Relaxed surfaces of Zr3BeB5 (P-62m)

Miller indices refer to the conventional cell with roughly a = 5.6 Å, c = 3.5 Å. A slab's termination, or an adsorbate's site, needn't be the most stable one. Unless it was free, the lattice is the bulk crystal's, which may come from another functional.

A (11-21) slab (25 B, 5 Be and 15 Zr atoms), relaxed in r2SCAN with the first 14 atoms held:
45
Lattice="6.6367 0 0 -0.52 6.6163 0 0 0 24.5549" pbc="T T F"
B 5.908 1.712 10.463
B 1.243 6.024 10.463
B 5.184 0.821 11.895
Be 2.798 3.027 11.895
B 0.413 5.232 11.895
Zr 1.063 1.149 12.276
Zr 5.337 3.357 12.254
Zr 2.928 5.584 12.254
B 5.494 5.943 12.562
B 3.629 1.426 12.66
B 1.137 3.729 12.66
B 2.798 0.634 14.092
B 0.413 2.839 14.092
Be 4.664 5.045 14.092
Be 5.214 5.64 7.555
B 3.344 1.252 7.715
B 0.986 3.432 7.715
Zr 5.792 1.594 7.877
Zr 3.4 3.678 7.896
Zr 1.135 5.899 7.877
B 1.77 1.915 8.101
B 6.062 4.026 8.267
B 3.539 6.359 8.267
Be 0.914 0.988 9.66
B 5.172 3.212 9.696
B 2.797 5.408 9.696
Zr 3.469 1.329 10.131
Zr 1.053 3.562 10.131
Zr 5.305 5.739 10.08
B 3.614 3.909 10.346
Zr 5.322 0.983 14.411
Zr 2.932 3.172 14.412
Zr 0.563 5.383 14.411
B 1.25 1.352 14.778
B 5.489 3.458 14.874
B 3.017 5.743 14.874
B 4.614 2.616 16.286
B 2.246 4.805 16.286
Be 0.375 0.405 16.359
Zr 2.941 0.804 16.637
Zr 0.571 2.995 16.637
Zr 4.798 5.19 16.694
B 5.292 1.083 16.848
B 3.025 3.272 16.784
B 0.665 5.36 16.848

A (30-32) slab (45 B, 9 Be and 27 Zr atoms), relaxed in r2SCAN:
81
Lattice="5.6271 0 0 0 14.3674 0 0 0 24.6541" pbc="T T F"
Zr 1.877 2.2 7.621
Be 2.765 4.607 7.592
Zr 1.805 7.069 7.585
Zr 1.899 11.777 7.636
B 0.925 4.623 7.711
B 1.081 14.291 7.673
B 1.047 9.413 7.782
B 2.718 9.395 7.766
B 2.713 14.189 7.781
B 3.789 8.296 8.572
Be 5.594 13.067 8.641
Zr 4.683 1.088 8.688
B 0.022 3.484 8.716
B 0.001 8.285 8.692
Zr 4.677 10.624 8.73
B 3.641 13.059 8.745
B 3.798 3.415 8.752
Zr 4.736 5.877 8.751
B 0.988 2.431 9.885
B 2.807 2.385 9.938
B 0.866 7.184 9.922
Be 2.816 7.174 9.915
B 2.8 11.96 9.946
Zr 1.893 4.764 9.988
Zr 1.856 9.587 10.032
B 0.977 11.912 9.969
Zr 1.885 14.355 10.04
B 3.683 1.284 11.114
Be 5.617 1.288 11.124
Zr 4.69 3.686 11.102
B 0.006 6.069 11.108
Zr 4.713 8.468 11.134
B 3.797 10.899 11.054
B 5.613 10.865 11.108
Zr 4.679 13.242 11.13
B 3.806 6.024 11.164
B 2.829 0.19 12.337
Zr 1.901 2.585 12.327
B 0.98 5.027 12.27
B 2.829 4.981 12.317
Zr 1.87 7.359 12.331
B 0.846 9.769 12.327
Be 2.831 9.769 12.327
Zr 1.87 12.179 12.323
B 0.98 0.143 12.384
B 3.683 3.887 13.541
Be 5.617 3.883 13.53
Zr 4.679 6.296 13.524
B 5.613 8.673 13.547
Zr 4.713 11.07 13.521
B 0.006 13.469 13.546
B 3.806 13.514 13.49
Zr 4.69 1.484 13.552
B 3.797 8.639 13.601
Zr 1.885 5.183 14.614
Zr 1.856 9.951 14.622
Zr 1.893 0.406 14.666
B 2.807 2.785 14.716
B 0.977 7.626 14.686
B 2.8 7.578 14.708
B 0.866 12.354 14.733
Be 2.816 12.363 14.739
B 0.988 2.739 14.769
B 0.022 1.687 15.938
B 3.798 1.756 15.902
B 3.641 6.479 15.909
Zr 4.677 8.914 15.924
Zr 4.736 13.661 15.903
Zr 4.683 4.083 15.966
Be 5.594 6.471 16.013
B 0.001 11.253 15.962
B 3.789 11.242 16.083
B 0.925 0.548 16.943
B 2.713 5.349 16.873
B 1.047 10.125 16.872
B 2.718 10.143 16.888
Zr 1.877 2.971 17.033
B 1.081 5.247 16.981
Zr 1.899 7.76 17.018
Be 2.765 0.563 17.062
Zr 1.805 12.469 17.069

A (10-10) slab (15 B, 3 Be and 9 Zr atoms), relaxed in r2SCAN with the first 9 atoms held:
27
Lattice="3.5187 0 0 0 5.6271 0 0 0 27.9953" pbc="T T F"
Zr 0 0.947 12.389
B 1.759 2.814 12.373
B 1.759 4.648 12.446
B 1.759 1.834 13.925
B 1.759 0 13.998
Zr 0 3.761 13.982
Zr 0 0.919 15.622
Be 1.759 2.814 15.622
B 1.759 4.773 15.622
Zr 0 3.69 7.486
B 1.759 1.819 7.633
B 1.759 0.105 7.694
B 1.759 4.629 9.02
Zr 0 0.967 9.097
B 1.759 2.847 9.111
Be 1.759 0.002 10.747
B 1.759 1.966 10.745
Zr 0 3.736 10.755
B 1.759 0.007 17.262
B 1.759 1.827 17.302
Zr 0 3.773 17.256
B 1.759 2.833 18.815
Zr 0 0.927 18.869
B 1.759 4.619 18.858
B 1.759 1.973 20.304
Zr 0 3.537 20.501
Be 1.759 0.115 20.602

A (20-21) slab (60 B, 12 Be and 36 Zr atoms), relaxed in r2SCAN:
108
Lattice="5.6271 0 0 0 17.1199 0 0 0 27.0192" pbc="T T F"
Be 5.493 15.69 7.505
B 3.737 15.418 7.697
Zr 4.709 13.267 7.896
Zr 1.935 4.77 7.98
B 1.104 2.558 8.24
B 3.879 11.035 8.28
B 2.75 2.511 8.383
B 5.519 10.961 8.393
Zr 2.034 0.078 8.49
Zr 4.731 8.562 8.567
B 0.969 14.707 8.849
B 2.785 14.699 8.855
B 3.824 6.173 8.966
B 5.612 6.192 8.958
Zr 1.857 12.34 9.107
Zr 4.697 3.841 9.151
Be 5.614 1.434 9.312
Be 2.775 9.972 9.394
B 3.652 1.529 9.532
B 0.826 10.003 9.513
Zr 1.872 7.605 9.856
Zr 4.697 16.183 9.854
B 0.989 5.306 10.144
B 3.789 13.846 10.127
B 2.82 5.271 10.207
B 5.598 13.823 10.172
Zr 1.885 2.926 10.604
Zr 4.682 11.441 10.602
B 0.989 0.465 10.833
B 2.815 0.515 10.812
B 5.61 9.06 10.846
B 3.785 9.016 10.873
Zr 1.862 15.275 11.127
Zr 4.68 6.719 11.213
B 3.678 4.34 11.522
Be 5.623 4.34 11.528
B 0.852 12.891 11.475
Be 2.789 12.888 11.495
Zr 4.689 1.958 11.815
Zr 1.857 10.508 11.825
B 0.977 8.178 12.115
B 0.003 16.711 12.14
B 3.795 16.75 12.086
B 2.802 8.145 12.169
Zr 4.699 14.335 12.522
Zr 1.894 5.785 12.557
B 5.622 11.974 12.85
B 0.981 3.376 12.917
B 2.824 3.414 12.858
B 3.775 11.933 12.911
Zr 1.864 1.05 13.143
Zr 4.665 9.604 13.176
B 3.669 7.235 13.531
Be 5.624 7.235 13.536
B 0.856 15.789 13.488
Be 2.811 15.789 13.483
Zr 1.851 13.42 13.843
Zr 4.678 4.854 13.877
B 3.794 2.528 14.103
B 0.962 11.091 14.108
B 0.01 2.49 14.161
B 2.808 11.05 14.169
Zr 4.708 0.119 14.462
Zr 1.886 8.689 14.497
B 5.615 14.879 14.85
B 0.982 6.274 14.933
B 2.816 6.313 14.879
B 3.791 14.846 14.905
Zr 1.875 3.946 15.205
Zr 4.671 12.516 15.194
B 0.865 1.564 15.497
Be 2.809 1.564 15.491
B 3.665 10.133 15.544
Be 5.603 10.136 15.524
Zr 1.867 16.305 15.806
Zr 4.676 7.749 15.893
B 0.971 14.008 16.146
B 0.001 5.389 16.207
B 3.802 5.439 16.186
B 2.797 13.963 16.173
Zr 4.699 2.978 16.415
Zr 1.869 11.583 16.417
B 0.006 0.633 16.812
B 2.784 9.201 16.848
B 3.802 0.598 16.875
B 0.976 9.178 16.892
Zr 1.884 6.84 17.165
Zr 4.685 15.419 17.163
B 0.839 4.375 17.487
B 3.639 13.021 17.506
Be 5.588 13.052 17.625
Be 2.8 4.47 17.707
Zr 1.884 2.063 17.868
Zr 4.67 10.684 17.912
B 2.798 16.831 18.061
B 1.01 16.851 18.053
B 3.782 8.317 18.17
B 5.599 8.324 18.165
Zr 4.848 5.826 18.529
Zr 1.917 14.462 18.452
B 5.564 3.393 18.636
B 2.705 12.063 18.626
B 1.065 11.989 18.74
B 3.918 3.346 18.779
Zr 4.749 1.134 19.039
Zr 1.896 9.757 19.123
B 0.923 7.606 19.322
Be 2.68 7.334 19.515
